Relaxed structures from a DFT study of CO2 adsorbed on Cu(111)

They can include metastable forms and reference structures, such as a clean host or a free molecule. Learned potentials proposed many of the starting structures, and made any amorphous part.

A slab (CCu64O2), relaxed in rev-vdW-DF2 with the first 32 atoms held:
67
Lattice="10.2041 0 0 -5.102 8.837 0 0 0 22.5" pbc="T T F"
Cu 1.276 0.736 6
Cu 3.826 0.736 6
Cu 6.378 0.736 6
Cu 8.929 0.736 6
Cu 0 2.946 6
Cu 2.551 2.946 6
Cu 5.102 2.946 6
Cu 7.653 2.946 6
Cu -1.276 5.155 6
Cu 1.275 5.155 6
Cu 3.826 5.155 6
Cu 6.378 5.155 6
Cu -2.551 7.364 6
Cu 0 7.364 6
Cu 2.551 7.364 6
Cu 5.102 7.364 6
Cu 0 0 8.083
Cu 2.551 0 8.083
Cu 5.102 0 8.083
Cu 7.653 0 8.083
Cu -1.276 2.209 8.083
Cu 1.275 2.209 8.083
Cu 3.826 2.209 8.083
Cu 6.378 2.209 8.083
Cu -2.551 4.418 8.083
Cu 0 4.418 8.083
Cu 2.551 4.418 8.083
Cu 5.102 4.418 8.083
Cu -3.827 6.628 8.083
Cu -1.276 6.628 8.083
Cu 1.276 6.628 8.083
Cu 3.826 6.628 8.083
Cu -0.033 1.492 10.15
Cu 2.517 1.492 10.148
Cu 5.069 1.492 10.148
Cu 7.621 1.492 10.149
Cu -1.308 3.701 10.15
Cu 1.242 3.702 10.148
Cu 3.793 3.702 10.148
Cu 6.345 3.702 10.149
Cu -2.584 5.91 10.149
Cu -0.033 5.91 10.15
Cu 2.518 5.911 10.15
Cu -1.309 8.119 10.15
Cu 1.242 8.119 10.149
Cu 3.793 8.12 10.15
Cu 5.069 5.911 10.15
Cu -3.86 8.12 10.15
Cu 1.235 0.76 12.21
Cu 3.786 0.76 12.206
Cu 6.338 0.76 12.206
Cu 8.888 0.76 12.21
Cu -0.04 2.969 12.21
Cu 2.51 2.969 12.206
Cu 5.062 2.97 12.205
Cu 7.614 2.968 12.21
Cu -1.315 5.178 12.21
Cu 1.236 5.178 12.21
Cu 3.786 5.179 12.21
Cu 6.338 5.179 12.209
Cu -2.591 7.387 12.209
Cu -0.039 7.387 12.21
Cu 2.511 7.388 12.21
Cu 5.061 7.388 12.21
C 4.431 1.907 15.542
O 4.984 2.938 15.535
O 3.878 0.876 15.551

A slab (CCu64O2), relaxed in rev-vdW-DF2 with the first 32 atoms held:
67
Lattice="10.2041 0 0 -5.102 8.837 0 0 0 22.5" pbc="T T F"
Cu 1.276 0.736 6
Cu 3.826 0.736 6
Cu 6.378 0.736 6
Cu 8.929 0.736 6
Cu 0 2.946 6
Cu 2.551 2.946 6
Cu 5.102 2.946 6
Cu 7.653 2.946 6
Cu -1.276 5.155 6
Cu 1.275 5.155 6
Cu 3.826 5.155 6
Cu 6.378 5.155 6
Cu -2.551 7.364 6
Cu 0 7.364 6
Cu 2.551 7.364 6
Cu 5.102 7.364 6
Cu 0 0 8.083
Cu 2.551 0 8.083
Cu 5.102 0 8.083
Cu 7.653 0 8.083
Cu -1.276 2.209 8.083
Cu 1.275 2.209 8.083
Cu 3.826 2.209 8.083
Cu 6.378 2.209 8.083
Cu -2.551 4.418 8.083
Cu 0 4.418 8.083
Cu 2.551 4.418 8.083
Cu 5.102 4.418 8.083
Cu -3.827 6.628 8.083
Cu -1.276 6.628 8.083
Cu 1.276 6.628 8.083
Cu 3.826 6.628 8.083
Cu -0.034 1.492 10.148
Cu 2.518 1.493 10.148
Cu 5.07 1.493 10.15
Cu 7.62 1.492 10.15
Cu -1.309 3.701 10.15
Cu 1.242 3.702 10.15
Cu 6.345 3.701 10.149
Cu -2.584 5.91 10.15
Cu -0.033 5.91 10.149
Cu 2.518 5.911 10.15
Cu -3.86 8.119 10.148
Cu -1.309 8.12 10.148
Cu 1.243 8.12 10.149
Cu 3.793 8.12 10.15
Cu 3.793 3.701 10.15
Cu 5.069 5.911 10.15
Cu 1.235 0.76 12.206
Cu 3.786 0.76 12.206
Cu 6.338 0.759 12.21
Cu 8.889 0.76 12.21
Cu -0.04 2.969 12.21
Cu 2.51 2.969 12.209
Cu 5.062 2.97 12.209
Cu 7.613 2.969 12.21
Cu -1.315 5.178 12.21
Cu 1.235 5.179 12.21
Cu 3.786 5.179 12.21
Cu 6.337 5.178 12.209
Cu -2.591 7.387 12.206
Cu -0.04 7.388 12.207
Cu 2.51 7.388 12.21
Cu 5.061 7.388 12.21
O 3.62 0.738 15.55
O -2.512 7.473 15.563
C -1.998 8.524 15.556

A slab (CCu64O2), relaxed in rev-vdW-DF2 with the first 32 atoms held:
67
Lattice="10.2041 0 0 -5.102 8.837 0 0 0 22.5" pbc="T T F"
Cu 1.276 0.736 6
Cu 3.826 0.736 6
Cu 6.378 0.736 6
Cu 8.929 0.736 6
Cu 0 2.946 6
Cu 2.551 2.946 6
Cu 5.102 2.946 6
Cu 7.653 2.946 6
Cu -1.276 5.155 6
Cu 1.275 5.155 6
Cu 3.826 5.155 6
Cu 6.378 5.155 6
Cu -2.551 7.364 6
Cu 0 7.364 6
Cu 2.551 7.364 6
Cu 5.102 7.364 6
Cu 0 0 8.083
Cu 2.551 0 8.083
Cu 5.102 0 8.083
Cu 7.653 0 8.083
Cu -1.276 2.209 8.083
Cu 1.275 2.209 8.083
Cu 3.826 2.209 8.083
Cu 6.378 2.209 8.083
Cu -2.551 4.418 8.083
Cu 0 4.418 8.083
Cu 2.551 4.418 8.083
Cu 5.102 4.418 8.083
Cu -3.827 6.628 8.083
Cu -1.276 6.628 8.083
Cu 1.276 6.628 8.083
Cu 3.826 6.628 8.083
Cu 2.518 1.491 10.149
Cu 5.069 1.491 10.15
Cu -1.308 3.701 10.15
Cu 1.242 3.701 10.149
Cu 3.794 3.701 10.148
Cu 6.345 3.701 10.148
Cu -2.583 5.911 10.149
Cu 2.518 5.911 10.149
Cu 5.069 5.911 10.148
Cu -3.859 8.12 10.15
Cu 1.242 8.12 10.149
Cu -0.033 1.492 10.15
Cu 7.62 1.492 10.15
Cu -0.033 5.911 10.15
Cu -1.309 8.12 10.15
Cu 3.794 8.12 10.15
Cu 1.237 0.76 12.211
Cu 3.787 0.76 12.211
Cu 6.339 0.759 12.21
Cu 8.89 0.76 12.21
Cu -0.039 2.969 12.211
Cu 2.512 2.969 12.207
Cu 5.063 2.969 12.207
Cu 7.615 2.97 12.21
Cu -1.315 5.178 12.211
Cu 1.235 5.177 12.21
Cu 3.787 5.179 12.205
Cu 6.338 5.179 12.206
Cu -2.591 7.387 12.211
Cu -0.04 7.387 12.21
Cu 2.511 7.388 12.209
Cu 5.063 7.387 12.21
O 5.039 3.116 15.544
C 4.421 4.11 15.553
O 3.803 5.104 15.564

A slab (CCu64O2), relaxed in rev-vdW-DF2 with the first 32 atoms held:
67
Lattice="10.2041 0 0 -5.102 8.837 0 0 0 22.5" pbc="T T F"
Cu 1.276 0.736 6
Cu 3.826 0.736 6
Cu 6.378 0.736 6
Cu 8.929 0.736 6
Cu 0 2.946 6
Cu 2.551 2.946 6
Cu 5.102 2.946 6
Cu 7.653 2.946 6
Cu -1.276 5.155 6
Cu 1.275 5.155 6
Cu 3.826 5.155 6
Cu 6.378 5.155 6
Cu -2.551 7.364 6
Cu 0 7.364 6
Cu 2.551 7.364 6
Cu 5.102 7.364 6
Cu 0 0 8.083
Cu 2.551 0 8.083
Cu 5.102 0 8.083
Cu 7.653 0 8.083
Cu -1.276 2.209 8.083
Cu 1.275 2.209 8.083
Cu 3.826 2.209 8.083
Cu 6.378 2.209 8.083
Cu -2.551 4.418 8.083
Cu 0 4.418 8.083
Cu 2.551 4.418 8.083
Cu 5.102 4.418 8.083
Cu -3.827 6.628 8.083
Cu -1.276 6.628 8.083
Cu 1.276 6.628 8.083
Cu 3.826 6.628 8.083
Cu -0.033 1.492 10.148
Cu 2.519 1.492 10.149
Cu 5.069 1.492 10.149
Cu 7.62 1.492 10.15
Cu -1.309 3.701 10.149
Cu 1.243 3.701 10.149
Cu 3.794 3.701 10.15
Cu 6.345 3.701 10.15
Cu -2.584 5.91 10.15
Cu -0.033 5.91 10.15
Cu 2.518 5.91 10.15
Cu 5.069 5.909 10.149
Cu -3.859 8.119 10.148
Cu 3.793 8.119 10.148
Cu -1.308 8.119 10.15
Cu 1.243 8.119 10.15
Cu 1.237 0.759 12.205
Cu 3.788 0.759 12.209
Cu 6.338 0.759 12.209
Cu 8.889 0.759 12.207
Cu -0.039 2.968 12.207
Cu 2.511 2.969 12.21
Cu 5.063 2.969 12.21
Cu 7.614 2.969 12.21
Cu -1.315 5.177 12.21
Cu 1.236 5.177 12.21
Cu 3.787 5.178 12.21
Cu 6.338 5.178 12.21
Cu -2.591 7.386 12.21
Cu -0.039 7.386 12.21
Cu 2.512 7.386 12.21
Cu 5.063 7.386 12.205
C -0.002 0.65 15.553
O 1.166 0.572 15.555
O 9.035 0.728 15.553

A slab (CCu64O2), relaxed in rev-vdW-DF2 with the first 32 atoms held:
67
Lattice="10.2041 0 0 -5.102 8.837 0 0 0 22.5" pbc="T T F"
Cu 1.276 0.736 6
Cu 3.826 0.736 6
Cu 6.378 0.736 6
Cu 8.929 0.736 6
Cu 0 2.946 6
Cu 2.551 2.946 6
Cu 5.102 2.946 6
Cu 7.653 2.946 6
Cu -1.276 5.155 6
Cu 1.275 5.155 6
Cu 3.826 5.155 6
Cu 6.378 5.155 6
Cu -2.551 7.364 6
Cu 0 7.364 6
Cu 2.551 7.364 6
Cu 5.102 7.364 6
Cu 0 0 8.083
Cu 2.551 0 8.083
Cu 5.102 0 8.083
Cu 7.653 0 8.083
Cu -1.276 2.209 8.083
Cu 1.275 2.209 8.083
Cu 3.826 2.209 8.083
Cu 6.378 2.209 8.083
Cu -2.551 4.418 8.083
Cu 0 4.418 8.083
Cu 2.551 4.418 8.083
Cu 5.102 4.418 8.083
Cu -3.827 6.628 8.083
Cu -1.276 6.628 8.083
Cu 1.276 6.628 8.083
Cu 3.826 6.628 8.083
Cu -0.033 1.492 10.148
Cu 2.519 1.492 10.15
Cu 5.069 1.492 10.149
Cu 7.619 1.493 10.149
Cu -1.309 3.702 10.148
Cu 1.243 3.702 10.148
Cu 3.794 3.702 10.15
Cu 6.344 3.702 10.15
Cu -2.584 5.91 10.15
Cu 2.518 5.91 10.15
Cu 5.069 5.91 10.149
Cu -3.859 8.12 10.149
Cu 3.793 8.12 10.149
Cu -0.033 5.91 10.15
Cu -1.309 8.12 10.15
Cu 1.242 8.12 10.15
Cu 1.236 0.76 12.207
Cu 3.787 0.76 12.209
Cu 6.337 0.76 12.209
Cu 8.888 0.76 12.206
Cu -0.04 2.97 12.204
Cu 2.511 2.97 12.21
Cu 5.062 2.97 12.21
Cu 7.614 2.97 12.21
Cu -1.315 5.178 12.21
Cu 1.236 5.178 12.211
Cu 3.787 5.179 12.211
Cu 6.338 5.179 12.211
Cu -2.591 7.387 12.21
Cu -0.04 7.387 12.21
Cu 2.512 7.387 12.21
Cu 5.062 7.388 12.208
O 8.976 0.982 15.55
O 1.112 0.946 15.558
C -0.058 0.964 15.553
